Relaxed surfaces of Ta6O (C2/m)

Miller indices refer to the conventional cell with roughly a = 4.9 Å, b = 9.7 Å, c = 4.9 Å, beta = 95.7°. A slab's termination, or an adsorbate's site, needn't be the most stable one. Unless it was free, the lattice is the bulk crystal's, which may come from another functional.

A (010) slab (6 O and 36 Ta atoms), relaxed in r2SCAN:
42
Lattice="6.537 0 0 0.0102 7.2234 0 0 0 27.7746" pbc="T T F"
O 6.335 0.357 6.675
O 3.074 2.406 6.675
Ta 1.504 3.444 7.305
Ta 4.641 3.437 7.306
Ta 1.378 6.543 7.305
Ta 4.777 6.55 7.306
Ta 3.056 1.29 8.617
Ta 6.352 1.474 8.617
Ta 3.084 5.012 8.856
Ta 6.334 4.975 8.856
Ta 4.687 3.106 10.29
Ta 1.46 3.157 10.297
Ta 1.422 6.83 10.297
Ta 4.732 6.881 10.29
Ta 3.026 1.366 11.889
Ta 6.383 1.398 11.889
Ta 3.113 4.994 11.916
Ta 6.305 4.993 11.916
O 1.436 1.382 13.517
Ta 4.708 2.937 13.517
Ta 1.442 3.425 13.517
O 4.709 4.993 13.517
Ta 1.44 6.562 13.517
Ta 4.71 7.05 13.517
Ta 3.026 1.366 15.144
Ta 6.383 1.398 15.144
Ta 3.113 4.994 15.117
Ta 6.305 4.993 15.117
Ta 4.687 3.106 16.743
Ta 1.46 3.157 16.736
Ta 1.422 6.83 16.736
Ta 4.732 6.881 16.743
Ta 3.084 5.012 18.177
Ta 6.334 4.975 18.177
Ta 3.056 1.29 18.417
Ta 6.352 1.474 18.417
Ta 1.504 3.444 19.728
Ta 4.641 3.437 19.727
Ta 1.378 6.543 19.728
Ta 4.777 6.55 19.727
O 6.335 0.357 20.358
O 3.074 2.406 20.358

A (11-2) slab (10 O and 60 Ta atoms), relaxed in r2SCAN:
70
Lattice="5.4054 0 0 2.456 19.1667 0 0 0 25.8947" pbc="T T F"
O 2.68 18.713 7.456
O 2.947 4.783 7.79
O 4.216 14.284 7.796
Ta 6.898 17.198 7.887
Ta 5.572 7.733 8.02
Ta 5.238 12.683 8.209
Ta 4.008 3.223 8.263
Ta 4.338 18.33 8.529
Ta 3.15 8.849 8.576
Ta 2.518 14.081 8.85
Ta 1.301 4.538 8.898
Ta 4.699 0.518 9.224
Ta 5.976 10.087 9.342
Ta 5.271 15.394 9.328
Ta 4.089 5.862 9.368
Ta 2.211 1.74 9.843
Ta 3.416 11.309 9.855
Ta 1.616 7.07 10.038
Ta 2.842 16.576 10.038
Ta 5.159 2.961 10.67
Ta 6.358 12.562 10.67
Ta 5.71 17.87 10.948
Ta 4.461 8.313 10.954
Ta 2.629 4.194 11.322
Ta 3.84 13.763 11.314
Ta 3.222 19.117 11.639
Ta 1.978 9.546 11.73
O 1.005 7.495 11.931
O 2.225 17.064 11.894
Ta 3.712 1.179 12.142
Ta 5.465 5.459 12.056
Ta 6.681 15.02 12.062
Ta 4.918 10.78 12.186
Ta 2.893 6.682 12.786
Ta 4.134 16.25 12.755
Ta 1.106 2.506 13.109
Ta 2.32 12.105 13.14
Ta 6.942 17.574 13.709
Ta 3.939 3.729 13.839
Ta 5.692 8.009 13.753
Ta 5.179 13.335 13.833
O 2.994 1.694 13.964
O 4.23 11.291 14.001
Ta 4.477 18.809 14.165
Ta 3.232 9.238 14.256
Ta 1.369 4.994 14.573
Ta 2.615 14.592 14.581
Ta 4.943 0.875 14.941
Ta 6.15 10.485 14.947
Ta 4.245 6.227 15.225
Ta 5.502 15.793 15.225
Ta 2.382 2.118 15.857
Ta 3.613 11.779 15.857
Ta 3.039 17.045 16.039
Ta 1.787 7.448 16.052
Ta 5.315 3.326 16.527
Ta 6.589 12.961 16.567
Ta 5.884 18.267 16.552
Ta 4.705 8.67 16.67
Ta 2.698 4.65 16.997
Ta 3.937 14.274 17.045
Ta 0.849 0.339 17.319
Ta 2.117 10.025 17.366
Ta 5.396 5.965 17.632
Ta 6.622 15.672 17.685
Ta 3.832 1.455 17.875
Ta 4.962 11.157 18.008
O 1.051 4.405 18.104
O 2.238 14.07 18.099
O 3.775 9.642 18.439

A (110) slab (4 O and 24 Ta atoms), relaxed in r2SCAN with the first 14 atoms held:
28
Lattice="4.8677 0 0 -0.2426 5.3999 0 0 0 31.3074" pbc="T T F"
Ta 2.823 2.393 11.784
O 3.897 4.357 12.099
Ta 0.347 0.92 12.415
Ta 2.384 4.981 13.342
Ta 0.104 3.439 13.864
Ta 2.58 2.053 14.669
Ta 0.3 0.51 15.19
Ta 2.338 4.571 16.117
O 3.655 1.135 16.433
Ta -0.138 3.099 16.749
Ta 2.142 1.76 17.676
Ta 4.729 0.217 18.197
Ta 2.095 4.231 19.002
Ta 4.683 2.689 19.524
Ta 3.18 0.289 7.748
O 4.305 2.041 7.756
Ta 0.405 3.995 8.164
Ta 2.852 2.899 8.999
Ta 0.597 1.204 9.353
Ta 2.81 5.281 10.361
Ta 0.502 3.681 10.842
Ta 2.112 1.35 20.439
O 3.149 3.347 20.767
Ta 4.272 5.252 21.059
Ta 1.693 3.955 22.138
Ta 4.294 2.349 22.425
Ta 1.936 1.098 23.17
Ta 4.26 5.02 23.668
